Relaxed surfaces of YCuSi2 (Cmcm)

Miller indices refer to the conventional cell with roughly a = 4.0 Å, b = 17.0 Å, c = 4.0 Å. A slab's termination, or an adsorbate's site, needn't be the most stable one. Unless it was free, the lattice is the bulk crystal's, which may come from another functional.

A (131) slab (10 Cu, 20 Si and 10 Y atoms), relaxed in r2SCAN:
40
Lattice="5.6521 0 0 1.3497 9.4355 0 0 0 26.7524" pbc="T T F"
Cu 4.884 4.332 7.915
Si 6.418 8.211 7.906
Si 3.272 2.699 8.243
Si 0.891 2.699 8.306
Y 2.038 5.559 8.307
Si 4.839 6.59 8.424
Y 3.452 9.303 8.443
Cu 4.905 0.971 8.651
Cu 2.138 3.24 10.325
Si 3.565 7.08 10.452
Si 0.569 1.504 10.683
Si 3.712 1.521 10.75
Y 4.959 4.384 10.78
Y 6.347 8.093 10.923
Si 2.126 5.37 11.202
Cu 3.506 9.251 11.342
Cu 5.054 1.963 12.778
Si 6.423 5.894 13.051
Si 3.492 0.268 13.329
Y 2.224 3.111 13.282
Si 0.979 0.282 13.423
Y 3.597 6.874 13.471
Si 5.05 4.092 13.701
Cu 6.42 8.023 13.974
Cu 2.315 0.734 15.411
Si 3.695 4.615 15.55
Y 5.126 1.893 15.829
Y 0.862 5.602 15.972
Si 2.11 8.465 16.002
Si 5.252 8.481 16.069
Si 2.256 2.905 16.3
Cu 3.683 6.745 16.428
Cu 6.568 9.014 18.102
Y 2.37 0.682 18.31
Si 0.982 3.395 18.328
Y 3.783 4.426 18.445
Si 4.93 7.286 18.447
Si 2.549 7.287 18.509
Si 5.055 1.775 18.846
Cu 0.937 5.654 18.837

A (001) slab (6 Cu, 12 Si and 6 Y atoms), relaxed in r2SCAN:
24
Lattice="4.0264 0 0 2.0132 8.4299 0 0 0 25.2167" pbc="T T F"
Si 2.013 0.433 7.563
Cu 2.013 2.799 7.642
Si 4.026 4.186 7.714
Y 2.013 6.6 7.779
Y 4.026 1.639 9.548
Si 2.013 4.174 9.51
Si 4.026 7.773 9.628
Cu 4.026 5.466 9.757
Cu 2.013 2.899 11.49
Si 2.013 0.612 11.611
Si 4.026 4.192 11.737
Y 2.013 6.693 11.655
Si 2.013 4.238 13.479
Y 4.026 1.737 13.562
Si 4.026 7.818 13.606
Cu 4.026 5.531 13.727
Cu 2.013 2.964 15.459
Si 2.013 0.657 15.588
Si 4.026 4.256 15.707
Y 2.013 6.791 15.669
Y 4.026 1.829 17.438
Si 2.013 4.244 17.503
Cu 4.026 5.631 17.575
Si 4.026 7.997 17.654

A (111) slab (8 Cu, 16 Si and 8 Y atoms), relaxed in r2SCAN:
32
Lattice="5.6521 0 0 -1.4341 8.5475 0 0 0 26.0168" pbc="T T F"
Cu -0.73 5.108 8.022
Si -0.601 7.398 8.041
Y 2.107 6.289 8.062
Si 0.937 3.673 8.84
Si 3.283 3.659 8.78
Si 3.511 8.483 9.424
Y 2.101 1.001 9.709
Cu 4.927 2.226 9.717
Cu 2.172 4.783 10.642
Y -0.67 5.984 10.764
Si 2.216 7.069 10.872
Si 0.589 3.281 11.523
Si 3.755 3.308 11.593
Si 0.752 8.125 12.366
Y 5.026 0.642 12.486
Cu 2.177 1.886 12.604
Cu -0.574 4.327 13.413
Y 2.23 5.57 13.531
Si -0.583 6.634 13.651
Si 3.5 2.904 14.423
Si 1.014 2.931 14.494
Si 3.605 7.691 15.145
Y 2.273 0.228 15.253
Cu 5.083 1.429 15.375
Cu 2.328 3.986 16.3
Y -0.497 5.211 16.308
Si 2.31 6.276 16.593
Si 0.666 2.539 17.177
Si 3.972 2.553 17.237
Cu 2.333 1.104 17.995
Si 0.77 7.361 17.976
Y 3.715 8.471 17.955

A (110) slab (6 Cu, 12 Si and 6 Y atoms), relaxed in r2SCAN:
24
Lattice="3.9667 0 0 0 8.667 0 0 0 26.2512" pbc="T T F"
Y 0.992 6.76 7.921
Si 2.975 4.608 8.247
Cu 0.992 3.375 8.507
Si 0.992 1.09 8.862
Si 2.975 8.512 9.258
Cu 2.975 6.312 10.031
Si 0.992 4.987 10.192
Y 2.975 2.561 10.741
Y 0.992 7.97 11.582
Si 2.975 5.514 12.245
Cu 0.992 4.209 12.404
Si 0.992 2.007 12.984
Si 2.975 0.798 13.268
Cu 2.975 7.263 13.848
Si 0.992 5.959 14.006
Y 2.975 3.503 14.669
Y 0.992 0.245 15.51
Si 2.975 6.486 16.059
Cu 0.992 5.161 16.22
Si 0.992 2.96 16.993
Si 2.975 1.716 17.39
Cu 2.975 8.098 17.744
Si 0.992 6.865 18.004
Y 2.975 4.713 18.33
